Relaxed structures from a DFT study of Al in place of Ga at the 180° domain wall on (21-30) in wurtzite GaN

They can include metastable forms and reference structures, such as a clean host or a free molecule. Learned potentials proposed many of the starting structures, and made any amorphous part.

The defect with the wall at one place (AlGa107N108), relaxed in r2SCAN+rVV10:
216
Lattice="10.3488 0 0 0 8.4054 0 -0.0001 2.9988 28.1843" pbc="T T T"
N 2.78 0.242 0.39
N 7.954 0.242 0.389
Ga 4.755 0.259 0.397
Ga 9.93 0.259 0.397
N 0.191 2.031 0.742
Ga 2.168 2.012 0.744
N 5.366 2.031 0.742
Ga 7.343 2.012 0.743
N 2.774 5.655 1.441
N 7.949 5.655 1.441
Ga 4.754 5.66 1.452
Ga 9.929 5.66 1.453
Ga 2.146 7.442 1.748
Ga 7.32 7.442 1.748
N 0.206 7.451 1.761
N 5.381 7.451 1.76
Ga 4.731 2.648 2.449
Ga 9.906 2.648 2.45
N 2.789 2.65 2.456
N 7.963 2.649 2.455
N 0.202 4.442 2.806
Ga 2.146 4.446 2.796
N 5.377 4.442 2.805
Ga 7.321 4.446 2.795
N 2.783 8.051 3.49
Ga 4.731 8.054 3.496
N 7.958 8.05 3.489
Ga 9.905 8.054 3.497
N 0.197 1.448 3.841
Ga 2.146 1.444 3.841
N 5.371 1.448 3.84
Ga 7.32 1.444 3.841
N 2.783 5.045 4.536
Ga 4.731 5.046 4.539
N 7.958 5.045 4.534
Ga 9.906 5.046 4.54
N 0.197 6.848 4.878
Ga 2.147 6.848 4.875
N 5.371 6.848 4.877
Ga 7.321 6.848 4.874
N 2.783 2.046 5.574
Ga 4.733 2.046 5.574
N 7.958 2.045 5.573
Ga 9.907 2.046 5.575
N 0.196 3.846 5.927
Ga 2.145 3.847 5.923
N 5.37 3.846 5.923
Ga 7.32 3.846 5.921
N 2.783 7.448 6.611
Ga 4.732 7.447 6.612
N 7.957 7.448 6.61
Ga 9.907 7.447 6.613
N 0.195 0.844 6.962
Ga 2.145 0.844 6.96
N 5.37 0.843 6.96
Ga 7.319 0.843 6.958
N 2.782 4.446 7.66
Ga 4.733 4.446 7.659
N 7.957 4.445 7.657
Ga 9.908 4.446 7.664
Ga 2.142 6.249 7.996
N 5.369 6.249 7.999
Ga 7.318 6.248 7.994
N 0.195 6.25 8.002
N 2.782 1.441 8.694
Ga 4.731 1.445 8.691
N 7.956 1.44 8.692
Ga 9.905 1.445 8.694
Ga 2.141 3.239 9.04
N 5.367 3.244 9.044
Ga 7.315 3.239 9.036
N 0.194 3.242 9.051
Ga 4.731 6.847 9.737
Ga 9.906 6.849 9.741
N 2.787 6.854 9.73
N 7.962 6.852 9.727
N 0.199 8.648 10.083
Ga 2.141 8.648 10.086
N 5.373 8.645 10.077
Ga 7.316 8.645 10.083
N 2.785 3.841 10.78
N 7.966 3.841 10.77
Ga 9.905 3.848 10.795
Ga 4.727 3.851 10.786
N 0.184 5.637 11.092
Ga 2.163 5.635 11.08
N 5.359 5.637 11.09
Ga 7.34 5.631 11.078
N 2.771 9.27 11.796
Ga 4.75 9.283 11.788
N 7.951 9.261 11.789
Ga 9.928 9.287 11.795
Ga 2.152 2.633 12.146
N 5.364 2.646 12.14
Ga 7.339 2.627 12.131
N 0.167 2.658 12.186
N 2.233 6.245 12.924
N 7.41 6.239 12.924
Ga 0.256 6.252 12.936
Ga 5.432 6.259 12.931
Ga 2.844 8.013 13.279
N 4.822 8.032 13.273
Ga 8.019 8.011 13.275
N 9.995 8.025 13.275
Al 0.277 3.255 13.975
N 2.189 3.259 13.99
Ga 5.435 3.258 13.983
N 7.411 3.251 13.969
Ga 2.861 5.036 14.282
N 4.801 5.044 14.291
Ga 8.057 5.031 14.275
N 10.002 4.999 14.281
Ga 0.282 8.66 14.976
N 2.225 8.654 14.988
Ga 5.458 8.654 14.979
N 7.402 8.656 14.985
Ga 2.862 2.048 15.326
N 4.805 2.04 15.332
Ga 8.056 2.046 15.318
N 10.005 2.069 15.295
Ga 0.282 5.646 16.016
N 7.409 5.646 16.013
N 2.23 5.65 16.022
Ga 5.46 5.65 16.023
Ga 2.869 7.447 16.371
N 4.819 7.45 16.368
Ga 8.043 7.446 16.367
N 9.992 7.45 16.361
Ga 0.282 2.646 17.053
N 2.23 2.644 17.066
Ga 5.459 2.643 17.064
N 7.409 2.642 17.056
Ga 2.867 4.447 17.405
N 4.819 4.445 17.405
Ga 8.042 4.446 17.402
N 9.992 4.447 17.404
Ga 0.282 8.046 18.097
N 2.231 8.049 18.102
Ga 5.456 8.047 18.101
N 7.405 8.047 18.1
Ga 2.868 9.85 18.449
N 4.819 9.849 18.448
Ga 8.043 9.849 18.445
N 9.993 9.849 18.44
Ga 0.281 5.045 19.138
N 2.231 5.046 19.141
Ga 5.455 5.045 19.14
N 7.405 5.045 19.138
Ga 2.868 6.847 19.488
N 4.818 6.847 19.488
Ga 8.043 6.846 19.487
N 9.992 6.847 19.486
Ga 0.281 10.448 20.177
N 2.23 10.448 20.183
Ga 5.456 10.448 20.182
N 7.405 10.448 20.18
Ga 2.868 3.845 20.526
N 4.817 3.845 20.526
Ga 8.043 3.844 20.524
N 9.992 3.845 20.524
Ga 0.281 7.447 21.22
N 2.23 7.447 21.222
Ga 5.455 7.447 21.222
N 7.405 7.446 21.22
Ga 2.868 9.248 21.569
N 4.817 9.248 21.569
Ga 8.042 9.248 21.567
N 9.992 9.249 21.566
Ga 0.28 4.444 22.259
N 2.23 4.445 22.26
Ga 5.455 4.444 22.26
N 7.404 4.444 22.258
Ga 2.868 6.245 22.608
N 4.817 6.245 22.608
Ga 8.042 6.245 22.607
N 9.991 6.245 22.607
Ga 0.279 9.848 23.303
N 2.229 9.848 23.304
Ga 5.453 9.848 23.305
N 7.404 9.847 23.303
Ga 2.869 3.244 23.643
N 4.817 3.245 23.647
Ga 8.044 3.244 23.642
N 9.991 3.245 23.646
Ga 0.28 6.847 24.34
N 2.229 6.843 24.341
Ga 5.455 6.847 24.34
N 7.404 6.843 24.34
Ga 2.869 8.642 24.685
N 4.817 8.646 24.692
Ga 8.044 8.642 24.684
N 9.992 8.646 24.691
Ga 0.28 3.844 25.385
N 2.224 3.849 25.377
Ga 5.455 3.844 25.386
N 7.398 3.849 25.376
Ga 2.869 5.642 25.732
N 4.812 5.641 25.726
Ga 8.044 5.642 25.731
N 9.986 5.641 25.726
N 2.22 9.245 26.421
N 7.394 9.245 26.42
Ga 0.28 9.254 26.432
Ga 5.455 9.254 26.433
Ga 2.846 11.036 26.729
N 4.826 11.041 26.74
Ga 8.021 11.036 26.729
N 10.001 11.041 26.74
Ga 0.258 6.278 27.437
N 2.235 6.26 27.439
Ga 5.433 6.279 27.438
N 7.409 6.26 27.439
Ga 2.845 8.031 27.784
N 4.821 8.049 27.792
Ga 8.02 8.031 27.784
N 9.996 8.049 27.792

The defect with the wall at one place (AlGa107N108), relaxed in r2SCAN+rVV10:
216
Lattice="10.3488 0 0 0 8.4054 0 -0.0001 2.9988 28.1843" pbc="T T T"
N 2.78 0.242 0.39
N 7.954 0.242 0.389
Ga 4.755 0.259 0.397
Ga 9.93 0.259 0.397
N 0.192 2.031 0.742
Ga 2.168 2.012 0.744
N 5.366 2.031 0.742
Ga 7.343 2.012 0.744
N 2.774 5.655 1.441
N 7.949 5.655 1.44
Ga 4.754 5.66 1.452
Ga 9.929 5.66 1.452
Ga 2.146 7.442 1.748
Ga 7.321 7.442 1.748
N 0.206 7.451 1.761
N 5.381 7.451 1.76
Ga 4.732 2.648 2.45
Ga 9.906 2.648 2.45
N 2.789 2.649 2.456
N 7.964 2.649 2.455
N 0.202 4.442 2.805
Ga 2.146 4.447 2.795
N 5.377 4.442 2.804
Ga 7.321 4.447 2.795
N 7.958 8.05 3.49
N 2.784 8.05 3.49
Ga 4.731 8.054 3.497
Ga 9.906 8.054 3.497
N 0.197 1.448 3.841
Ga 2.146 1.443 3.842
N 5.372 1.448 3.841
Ga 7.32 1.443 3.841
N 2.784 5.045 4.534
Ga 4.732 5.046 4.538
N 7.958 5.045 4.533
Ga 9.906 5.046 4.539
N 0.197 6.848 4.879
Ga 2.148 6.848 4.876
N 5.371 6.848 4.878
Ga 7.322 6.848 4.876
N 2.784 2.045 5.575
Ga 4.733 2.045 5.574
N 7.958 2.045 5.574
Ga 9.908 2.045 5.576
N 0.196 3.846 5.924
Ga 2.146 3.847 5.921
N 5.371 3.846 5.921
Ga 7.321 3.846 5.919
N 2.783 7.448 6.612
Ga 4.733 7.448 6.613
N 7.958 7.447 6.612
Ga 9.907 7.448 6.614
N 0.196 0.844 6.963
Ga 2.146 0.844 6.961
N 5.37 0.844 6.961
Ga 7.32 0.843 6.96
N 2.783 4.446 7.656
Ga 4.732 4.445 7.655
N 7.958 4.445 7.653
Ga 9.907 4.445 7.66
N 0.196 6.248 8.002
Ga 2.145 6.248 8
N 5.371 6.247 7.999
Ga 7.32 6.247 7.999
N 2.783 1.444 8.696
Ga 4.734 1.443 8.697
N 7.957 1.443 8.695
Ga 9.907 1.443 8.699
N 0.195 3.245 9.047
Ga 2.142 3.244 9.039
N 5.368 3.246 9.04
Ga 7.317 3.245 9.035
N 2.784 6.846 9.734
Ga 4.733 6.848 9.732
N 7.957 6.844 9.733
Ga 9.906 6.85 9.736
Ga 2.142 8.645 10.078
N 5.368 8.647 10.084
Ga 7.316 8.642 10.076
N 0.195 8.651 10.089
N 2.783 3.847 10.776
Ga 4.729 3.844 10.779
N 7.963 3.848 10.767
Ga 9.906 3.84 10.789
N 0.201 5.641 11.116
Ga 2.142 5.644 11.122
N 5.375 5.64 11.117
Ga 7.319 5.641 11.124
N 7.967 9.244 11.81
N 2.787 9.252 11.816
Ga 4.729 9.256 11.825
Ga 9.906 9.261 11.831
Ga 2.151 2.635 12.131
N 5.359 2.635 12.13
Ga 7.339 2.629 12.117
N 0.163 2.65 12.177
N 2.777 6.261 12.829
Ga 4.752 6.278 12.828
N 7.959 6.257 12.832
Ga 9.935 6.27 12.833
N 0.191 8.044 13.182
Ga 2.166 8.031 13.175
N 5.368 8.048 13.18
Ga 7.345 8.029 13.172
N 2.185 3.248 13.979
N 7.405 3.241 13.959
Al 0.277 3.259 13.963
Ga 5.434 3.26 13.969
Ga 2.838 5.01 14.316
N 4.814 5.027 14.313
Ga 8.034 5.003 14.313
N 10.016 4.986 14.299
Ga 0.259 8.672 15.021
N 2.24 8.658 15.013
Ga 5.435 8.664 15.022
N 7.418 8.66 15.01
Ga 2.863 2.041 15.32
N 4.802 2.047 15.328
Ga 8.056 2.039 15.312
N 10.001 2.077 15.292
Ga 0.28 5.645 16.006
Ga 5.459 5.648 16.016
N 7.403 5.648 16.019
N 2.223 5.654 16.027
Ga 2.869 7.448 16.365
N 4.814 7.442 16.372
Ga 8.042 7.447 16.361
N 9.986 7.443 16.365
N 2.23 2.647 17.062
Ga 5.459 2.649 17.063
N 7.409 2.645 17.053
Ga 0.282 2.652 17.053
Ga 2.868 4.446 17.41
N 4.818 4.448 17.407
Ga 8.043 4.444 17.408
N 9.991 4.451 17.405
Ga 0.283 8.046 18.101
N 2.231 8.047 18.102
Ga 5.457 8.047 18.106
N 7.405 8.045 18.1
Ga 2.866 9.85 18.445
N 4.818 9.849 18.445
Ga 8.041 9.848 18.441
N 9.992 9.85 18.436
Ga 0.281 5.047 19.138
N 2.23 5.047 19.142
Ga 5.455 5.046 19.141
N 7.404 5.046 19.14
Ga 2.867 6.848 19.489
N 4.817 6.847 19.489
Ga 8.042 6.847 19.487
N 9.991 6.848 19.487
Ga 0.28 10.449 20.175
N 2.23 10.448 20.18
Ga 5.455 10.449 20.18
N 7.405 10.448 20.178
Ga 2.867 3.844 20.526
N 4.817 3.844 20.527
Ga 8.042 3.844 20.525
N 9.992 3.845 20.524
Ga 0.28 7.447 21.221
N 2.229 7.447 21.223
Ga 5.455 7.447 21.223
N 7.404 7.447 21.221
Ga 2.867 9.248 21.568
N 4.817 9.249 21.568
Ga 8.042 9.248 21.566
N 9.991 9.25 21.565
Ga 0.28 4.444 22.259
N 2.229 4.445 22.26
Ga 5.454 4.444 22.261
N 7.404 4.444 22.259
Ga 2.867 6.245 22.608
N 4.817 6.245 22.608
Ga 8.042 6.245 22.607
N 9.991 6.245 22.607
Ga 0.278 9.848 23.303
N 2.229 9.848 23.303
Ga 5.453 9.848 23.305
N 7.404 9.848 23.302
Ga 2.869 3.244 23.643
N 4.817 3.245 23.647
Ga 8.043 3.244 23.642
N 9.991 3.246 23.646
Ga 0.28 6.847 24.34
N 2.229 6.843 24.341
Ga 5.455 6.847 24.34
N 7.403 6.843 24.341
Ga 2.869 8.642 24.684
N 4.817 8.646 24.691
Ga 8.044 8.642 24.683
N 9.991 8.646 24.69
Ga 0.28 3.844 25.385
N 2.224 3.849 25.377
Ga 5.454 3.844 25.386
N 7.398 3.849 25.376
Ga 2.869 5.642 25.732
N 4.812 5.641 25.726
Ga 8.044 5.642 25.732
N 9.986 5.641 25.726
N 2.22 9.245 26.42
N 7.394 9.245 26.42
Ga 0.28 9.254 26.432
Ga 5.455 9.254 26.433
Ga 2.846 11.036 26.729
N 4.826 11.041 26.741
Ga 8.021 11.036 26.729
N 10.001 11.041 26.74
Ga 0.258 6.278 27.438
N 2.235 6.26 27.44
Ga 5.433 6.279 27.438
N 7.409 6.26 27.439
Ga 2.845 8.031 27.784
N 4.821 8.049 27.791
Ga 8.02 8.031 27.783
N 9.996 8.049 27.791

The defect with the wall at one place (AlGa107N108), relaxed in r2SCAN+rVV10:
216
Lattice="10.3488 0 0 0 8.4054 0 -0.0001 2.9988 28.1843" pbc="T T T"
N 2.782 0.242 0.392
N 7.957 0.242 0.392
Ga 4.758 0.259 0.4
Ga 9.932 0.259 0.4
N 0.194 2.031 0.744
Ga 2.171 2.012 0.746
N 5.369 2.031 0.744
Ga 7.345 2.012 0.745
N 2.777 5.655 1.443
N 7.951 5.655 1.443
Ga 4.757 5.66 1.454
Ga 9.931 5.66 1.455
Ga 2.148 7.442 1.751
Ga 7.323 7.442 1.75
N 0.209 7.451 1.763
N 5.383 7.451 1.763
N 2.792 2.649 2.457
Ga 4.734 2.648 2.451
N 7.966 2.65 2.457
Ga 9.909 2.648 2.452
N 0.205 4.442 2.808
Ga 2.149 4.447 2.798
N 5.38 4.441 2.807
Ga 7.323 4.447 2.797
N 2.786 8.05 3.493
Ga 4.734 8.054 3.499
N 7.961 8.05 3.492
Ga 9.908 8.054 3.5
N 0.2 1.448 3.843
Ga 2.149 1.443 3.843
N 5.374 1.448 3.842
Ga 7.323 1.444 3.843
N 2.786 5.045 4.537
Ga 4.734 5.046 4.541
N 7.961 5.045 4.536
Ga 9.909 5.046 4.543
N 0.2 6.848 4.881
Ga 2.15 6.848 4.879
N 5.374 6.848 4.88
Ga 7.325 6.848 4.878
N 2.787 2.045 5.576
Ga 4.736 2.045 5.576
N 7.961 2.046 5.575
Ga 9.91 2.046 5.577
N 0.199 3.846 5.928
Ga 2.149 3.847 5.924
N 5.374 3.846 5.925
Ga 7.324 3.847 5.923
N 2.786 7.447 6.615
Ga 4.736 7.447 6.616
N 7.961 7.447 6.614
Ga 9.91 7.448 6.617
N 0.199 0.844 6.964
Ga 2.148 0.843 6.961
N 5.374 0.844 6.961
Ga 7.323 0.844 6.96
N 2.786 4.445 7.659
Ga 4.735 4.446 7.658
N 7.961 4.446 7.656
Ga 9.91 4.446 7.663
N 0.199 6.249 8.007
Ga 2.148 6.247 8.003
N 5.374 6.248 8.003
Ga 7.324 6.248 8.002
N 2.786 1.443 8.694
Ga 4.736 1.443 8.695
N 7.96 1.444 8.693
Ga 9.91 1.443 8.698
Ga 2.148 3.243 9.045
N 5.372 3.244 9.044
Ga 7.322 3.245 9.042
N 0.199 3.243 9.052
N 2.786 6.847 9.739
Ga 4.737 6.847 9.74
N 7.961 6.849 9.737
Ga 9.912 6.849 9.744
Ga 2.146 8.649 10.079
Ga 7.321 8.65 10.077
N 0.199 8.654 10.088
N 5.372 8.65 10.083
N 2.783 3.837 10.78
Ga 4.734 3.844 10.777
N 7.961 3.844 10.772
Ga 9.911 3.842 10.787
N 0.2 5.644 11.126
Ga 2.146 5.639 11.118
N 5.372 5.643 11.125
Ga 7.321 5.642 11.116
Ga 4.735 9.25 11.821
N 2.789 9.255 11.812
N 7.967 9.256 11.808
Ga 9.911 9.254 11.828
Ga 2.132 2.64 12.172
N 5.385 2.639 12.162
Ga 7.327 2.645 12.165
N 0.184 2.653 12.209
N 2.793 6.239 12.856
N 7.972 6.247 12.85
Ga 9.913 6.243 12.872
Ga 4.735 6.25 12.867
N 0.19 8.032 13.174
Ga 2.169 8.031 13.162
N 5.364 8.038 13.173
Ga 7.345 8.036 13.158
N 2.785 3.256 13.872
Ga 4.757 3.277 13.869
N 8.005 3.271 13.856
Al 9.913 3.275 13.876
N 0.175 5 14.217
Ga 2.158 5.021 14.212
N 5.378 5.043 14.22
Ga 7.354 5.029 14.211
N 2.238 8.646 15.004
Ga 0.263 8.674 15.009
Ga 5.439 8.664 15.011
N 7.417 8.655 15
Ga 8.037 2.019 15.347
N 10.022 2.059 15.319
Ga 2.852 2.008 15.359
N 4.828 2.029 15.356
N 2.236 5.652 16.048
Ga 0.256 5.656 16.053
Ga 5.441 5.658 16.063
N 7.42 5.657 16.051
Ga 2.87 7.437 16.358
N 4.812 7.448 16.371
Ga 8.046 7.444 16.357
N 9.986 7.452 16.365
Ga 0.286 2.649 17.05
N 2.228 2.648 17.068
Ga 5.464 2.647 17.06
N 7.408 2.65 17.059
Ga 2.869 4.445 17.403
N 4.814 4.44 17.414
Ga 8.047 4.448 17.406
N 9.989 4.441 17.414
N 2.234 8.048 18.099
Ga 0.287 8.052 18.104
Ga 5.46 8.052 18.107
N 7.408 8.05 18.099
Ga 8.047 9.848 18.448
N 4.821 9.852 18.45
N 9.995 9.852 18.442
Ga 2.872 9.847 18.451
Ga 0.286 5.046 19.146
N 2.233 5.044 19.142
Ga 5.459 5.045 19.148
N 7.407 5.045 19.143
Ga 2.869 6.847 19.486
N 4.82 6.847 19.488
Ga 8.043 6.848 19.485
N 9.994 6.848 19.486
Ga 0.283 10.449 20.179
N 2.232 10.449 20.183
Ga 5.458 10.449 20.184
N 7.408 10.45 20.181
Ga 2.87 3.845 20.528
N 4.819 3.845 20.53
Ga 8.045 3.846 20.528
N 9.994 3.845 20.529
Ga 0.283 7.447 21.222
N 2.232 7.447 21.222
Ga 5.457 7.447 21.223
N 7.407 7.447 21.221
Ga 2.87 9.248 21.57
N 4.82 9.248 21.571
Ga 8.044 9.248 21.569
N 9.994 9.249 21.568
Ga 0.283 4.444 22.263
N 2.232 4.444 22.262
Ga 5.457 4.444 22.264
N 7.406 4.445 22.262
Ga 2.87 6.246 22.609
N 4.819 6.246 22.609
Ga 8.044 6.246 22.608
N 9.994 6.246 22.608
Ga 0.281 9.848 23.306
N 2.232 9.848 23.305
Ga 5.456 9.848 23.307
N 7.406 9.848 23.304
Ga 2.872 3.244 23.645
N 4.819 3.245 23.65
Ga 8.046 3.244 23.645
N 9.994 3.245 23.649
Ga 0.283 6.848 24.341
N 2.232 6.843 24.343
Ga 5.457 6.848 24.342
N 7.406 6.843 24.342
Ga 2.872 8.642 24.686
N 4.819 8.646 24.694
Ga 8.046 8.642 24.686
N 9.994 8.646 24.692
Ga 0.282 3.844 25.388
N 2.226 3.849 25.379
Ga 5.457 3.844 25.389
N 7.401 3.849 25.379
Ga 2.872 5.642 25.734
N 4.814 5.641 25.728
Ga 8.046 5.642 25.733
N 9.989 5.641 25.727
N 2.222 9.245 26.423
N 7.397 9.245 26.422
Ga 0.283 9.254 26.435
Ga 5.457 9.254 26.435
Ga 2.849 11.036 26.732
N 4.829 11.041 26.743
Ga 8.023 11.036 26.731
N 10.003 11.041 26.743
Ga 0.261 6.279 27.439
N 2.237 6.26 27.441
Ga 5.435 6.279 27.439
N 7.412 6.26 27.441
Ga 2.848 8.031 27.786
N 4.823 8.049 27.794
Ga 8.022 8.031 27.786
N 9.998 8.049 27.794

The defect with the wall at one place (AlGa107N108), relaxed in r2SCAN+rVV10:
216
Lattice="10.3488 0 0 0 8.4054 0 -0.0001 2.9988 28.1843" pbc="T T T"
N 2.782 0.242 0.391
N 7.957 0.242 0.392
Ga 4.758 0.259 0.399
Ga 9.932 0.259 0.399
N 0.194 2.031 0.744
Ga 2.17 2.012 0.746
N 5.368 2.031 0.744
Ga 7.345 2.012 0.746
N 2.777 5.655 1.443
N 7.951 5.655 1.443
Ga 4.757 5.66 1.454
Ga 9.931 5.66 1.455
Ga 2.149 7.442 1.75
Ga 7.323 7.442 1.75
N 0.209 7.451 1.763
N 5.383 7.451 1.762
N 2.792 2.65 2.457
Ga 4.734 2.648 2.451
N 7.966 2.65 2.458
Ga 9.909 2.648 2.452
N 0.205 4.442 2.808
Ga 2.149 4.447 2.798
N 5.38 4.441 2.807
Ga 7.324 4.447 2.798
N 2.787 8.05 3.491
Ga 4.734 8.054 3.498
N 7.962 8.05 3.492
Ga 9.909 8.054 3.499
N 0.201 1.448 3.844
Ga 2.149 1.444 3.843
N 5.375 1.448 3.842
Ga 7.324 1.444 3.843
N 2.787 5.045 4.537
Ga 4.735 5.046 4.541
N 7.962 5.045 4.537
Ga 9.91 5.046 4.543
N 0.201 6.849 4.881
Ga 2.151 6.848 4.878
N 5.375 6.848 4.879
Ga 7.326 6.848 4.878
N 2.788 2.046 5.576
Ga 4.737 2.045 5.576
N 7.962 2.046 5.576
Ga 9.912 2.046 5.577
N 0.201 3.846 5.928
Ga 2.15 3.847 5.924
N 5.375 3.846 5.925
Ga 7.325 3.847 5.924
N 2.788 7.448 6.614
Ga 4.738 7.448 6.614
N 7.962 7.448 6.614
Ga 9.912 7.449 6.616
N 0.201 0.845 6.965
Ga 2.15 0.844 6.962
N 5.375 0.844 6.962
Ga 7.325 0.844 6.962
N 2.788 4.446 7.658
Ga 4.737 4.446 7.659
N 7.963 4.446 7.658
Ga 9.912 4.446 7.663
N 0.201 6.249 8.004
Ga 2.15 6.248 8.001
N 5.376 6.248 8.001
Ga 7.325 6.248 8.001
N 2.788 1.444 8.695
Ga 4.738 1.444 8.696
N 7.963 1.444 8.696
Ga 9.912 1.445 8.699
Ga 2.151 3.245 9.045
N 5.375 3.245 9.045
Ga 7.325 3.245 9.045
N 0.201 3.245 9.053
N 2.789 6.848 9.734
Ga 4.738 6.847 9.735
N 7.963 6.849 9.734
Ga 9.913 6.849 9.739
Ga 2.151 8.649 10.082
N 5.375 8.649 10.082
Ga 7.325 8.649 10.083
N 0.201 8.652 10.088
N 2.787 3.842 10.781
Ga 4.74 3.843 10.782
N 7.964 3.845 10.779
Ga 9.915 3.842 10.791
N 0.203 5.648 11.122
Ga 2.15 5.646 11.116
N 5.375 5.647 11.12
Ga 7.324 5.647 11.117
N 2.787 9.249 11.815
N 7.964 9.246 11.815
Ga 4.738 9.252 11.814
Ga 9.913 9.254 11.822
Ga 2.139 2.64 12.162
N 5.384 2.643 12.166
Ga 7.332 2.641 12.165
N 0.185 2.656 12.209
N 7.971 6.252 12.85
N 2.793 6.249 12.851
Ga 4.739 6.244 12.86
Ga 9.915 6.238 12.864
N 0.207 8.037 13.2
Ga 2.149 8.043 13.204
N 5.379 8.042 13.198
Ga 7.322 8.043 13.204
N 2.803 3.242 13.891
N 8.025 3.243 13.892
Ga 4.739 3.252 13.903
Al 9.915 3.252 13.905
N 0.175 4.995 14.206
Ga 2.162 5.027 14.197
N 5.376 5.034 14.208
Ga 7.358 5.025 14.2
N 2.78 8.667 14.91
Ga 4.759 8.684 14.908
N 7.958 8.665 14.909
Ga 9.934 8.692 14.905
Ga 2.163 2.032 15.248
Ga 7.357 2.036 15.249
N 0.18 2.076 15.23
N 5.38 2.047 15.257
N 2.23 5.644 16.037
N 7.413 5.645 16.043
Ga 0.255 5.657 16.039
Ga 5.439 5.661 16.047
Ga 2.846 7.413 16.393
N 4.822 7.431 16.392
Ga 8.024 7.416 16.394
N 10.001 7.434 16.387
Ga 0.255 2.658 17.092
N 2.235 2.651 17.088
Ga 5.439 2.657 17.101
N 7.417 2.654 17.093
Ga 2.866 4.438 17.395
N 4.807 4.447 17.409
Ga 8.044 4.44 17.403
N 9.983 4.45 17.411
Ga 0.284 8.049 18.098
Ga 5.457 8.05 18.099
N 2.226 8.051 18.105
N 7.4 8.052 18.105
Ga 2.867 9.849 18.442
Ga 8.043 9.848 18.445
N 9.987 9.843 18.448
N 4.811 9.844 18.453
N 2.231 5.047 19.138
N 7.403 5.048 19.142
Ga 0.284 5.051 19.145
Ga 5.456 5.05 19.146
Ga 2.868 6.845 19.491
N 4.817 6.85 19.49
Ga 8.042 6.846 19.492
N 9.991 6.85 19.489
Ga 0.282 10.448 20.184
N 2.23 10.447 20.182
Ga 5.456 10.448 20.187
N 7.404 10.447 20.184
Ga 2.866 3.844 20.523
N 4.816 3.845 20.526
Ga 8.041 3.845 20.525
N 9.991 3.845 20.525
Ga 0.28 7.448 21.223
N 2.23 7.447 21.223
Ga 5.455 7.447 21.224
N 7.404 7.448 21.224
Ga 2.867 9.248 21.57
N 4.817 9.248 21.572
Ga 8.042 9.249 21.571
N 9.992 9.249 21.57
Ga 0.28 4.444 22.261
N 2.23 4.444 22.259
Ga 5.454 4.444 22.262
N 7.404 4.444 22.261
Ga 2.868 6.245 22.609
N 4.817 6.245 22.61
Ga 8.042 6.245 22.609
N 9.992 6.245 22.609
Ga 0.279 9.848 23.307
N 2.23 9.848 23.305
Ga 5.454 9.848 23.308
N 7.404 9.848 23.306
Ga 2.869 3.244 23.644
N 4.817 3.246 23.649
Ga 8.044 3.244 23.645
N 9.992 3.246 23.649
Ga 0.281 6.847 24.342
N 2.23 6.843 24.343
Ga 5.455 6.847 24.342
N 7.404 6.843 24.343
Ga 2.87 8.642 24.686
N 4.818 8.646 24.694
Ga 8.045 8.642 24.687
N 9.992 8.646 24.693
Ga 0.281 3.844 25.387
N 2.225 3.849 25.378
Ga 5.455 3.844 25.388
N 7.399 3.849 25.378
Ga 2.87 5.642 25.734
N 4.813 5.641 25.728
Ga 8.045 5.642 25.734
N 9.987 5.641 25.728
N 2.221 9.245 26.423
N 7.396 9.245 26.423
Ga 0.282 9.254 26.435
Ga 5.456 9.254 26.435
Ga 2.848 11.036 26.731
N 4.828 11.041 26.742
Ga 8.022 11.036 26.731
N 10.002 11.041 26.742
Ga 0.26 6.278 27.44
N 2.236 6.26 27.441
Ga 5.434 6.278 27.44
N 7.411 6.26 27.442
Ga 2.847 8.031 27.786
N 4.823 8.048 27.794
Ga 8.022 8.031 27.787
N 9.997 8.049 27.794
